Relaxed structures: P2/c YTaO4(001) on F-43m GaAs(110)

3 cells of YTaO4(001) on 4 of GaAs(110), with [010] along [001]; the film is strained by +4.3% and +4.0% in the plane and −2.6% along its normal. The learned potential PET-MAD placed the film on the substrate, for up to three pairs of terminations. DFT then relaxed up to 6 Å on each side of the interface, with the rest of the substrate held and the rest of the film rigid, and the same atoms of each slab alone.

The strained slab of P2/c YTaO4(001) alone (84 O, 21 Ta and 21 Y atoms), relaxed in r2SCAN+rVV10:
126
Lattice="0 5.6497 0 -15.9798 0 0 0 0 30.72" pbc="T T F"
O -3.211 0.068 6.517
O -8.576 5.384 6.515
O -15.629 0.024 6.696
O -0.313 2.704 6.73
O -5.344 2.329 6.822
O -10.604 2.06 6.887
Y -1.395 4.438 7.537
Ta -4.147 1.155 7.636
Ta -9.397 0.869 7.658
Ta -15.369 1.496 7.74
Y -6.818 3.845 7.692
Y -12.028 3.626 7.824
O -13.526 2.04 8.138
O -8.071 2.1 8.31
O -2.858 2.318 8.378
O -5.502 0.082 8.717
O -10.789 5.532 8.738
O -13.591 4.971 9.006
O -0.247 0.408 9.141
O -8.311 5.097 9.095
O -3.012 5.255 9.078
O -0.162 3.191 9.249
O -5.638 3.124 9.442
O -10.929 2.964 9.506
Y -12.465 1.126 10.151
Y -7.059 1.222 10.184
Y -1.925 1.383 10.229
Ta -14.971 4.345 10.2
Ta -9.707 4.308 10.227
Ta -4.395 4.394 10.154
O -13.845 3.041 10.945
O -8.521 3.057 10.962
O -3.247 3.157 10.986
O -5.789 5.046 11.438
O -13.997 0.133 11.493
O -8.734 0.092 11.501
O -3.411 0.147 11.508
O -11.114 5.003 11.457
O -0.349 4.903 11.591
O -11.311 2.018 12.003
O -5.985 2.018 12.003
O -0.658 2.018 12.003
Ta -15.416 0.805 12.773
Ta -10.089 0.805 12.773
Ta -4.763 0.805 12.773
Y -12.756 3.863 12.772
Y -7.43 3.863 12.772
Y -2.103 3.863 12.772
O -14.195 2.018 13.542
O -8.869 2.018 13.542
O -3.542 2.018 13.542
O -14.392 4.974 14.011
O -9.065 4.974 14.011
O -3.739 4.974 14.011
O -11.426 0.129 14.098
O -6.099 0.129 14.098
O -0.772 0.129 14.098
O -11.625 3.083 14.561
O -6.298 3.083 14.561
O -0.972 3.083 14.561
Y -13.069 1.239 15.335
Y -7.742 1.239 15.335
Y -2.416 1.239 15.335
Ta -15.733 4.297 15.331
Ta -10.407 4.297 15.331
Ta -5.08 4.297 15.331
O -14.51 3.084 16.101
O -9.184 3.084 16.101
O -3.857 3.084 16.101
O -14.706 0.126 16.572
O -9.38 0.126 16.572
O -4.053 0.126 16.572
O -11.742 4.975 16.655
O -6.416 4.975 16.655
O -1.089 4.975 16.655
O -11.938 2.018 17.122
O -6.612 2.018 17.122
O -1.285 2.018 17.122
Ta -10.717 0.805 17.893
Ta -5.39 0.805 17.893
Ta -0.064 0.805 17.893
Y -13.383 3.863 17.891
Y -8.057 3.863 17.891
Y -2.73 3.863 17.891
O -14.822 2.018 18.662
O -9.496 2.018 18.662
O -4.169 2.018 18.662
O -12.072 0.117 19.165
O -6.745 0.117 19.165
O -1.419 0.117 19.165
O -15.019 5.013 19.187
O -9.693 5.013 19.187
O -4.366 5.013 19.187
O -12.258 3.07 19.685
O -6.931 3.07 19.685
O -1.605 3.07 19.685
Y -13.692 1.204 20.489
Y -8.366 1.204 20.489
Y -3.039 1.204 20.489
Ta -11.084 4.305 20.458
Ta -5.758 4.305 20.458
Ta -0.431 4.305 20.458
O -15.156 3.067 21.201
O -9.829 3.067 21.201
O -4.503 3.067 21.201
O -12.443 5.077 21.604
O -7.117 5.077 21.604
O -1.79 5.077 21.604
O -15.239 0.029 21.904
O -9.913 0.029 21.904
O -4.586 0.029 21.904
O -12.669 2.137 22.327
O -7.343 2.137 22.327
O -2.016 2.137 22.327
Y -13.967 3.834 22.904
Y -8.641 3.834 22.904
Y -3.314 3.834 22.904
Ta -11.222 1.053 23.024
Ta -5.895 1.053 23.024
Ta -0.569 1.053 23.024
O -15.407 2.285 23.814
O -10.081 2.285 23.814
O -4.754 2.285 23.814
O -11.932 5.558 24.2
O -6.605 5.558 24.2
O -1.279 5.558 24.2
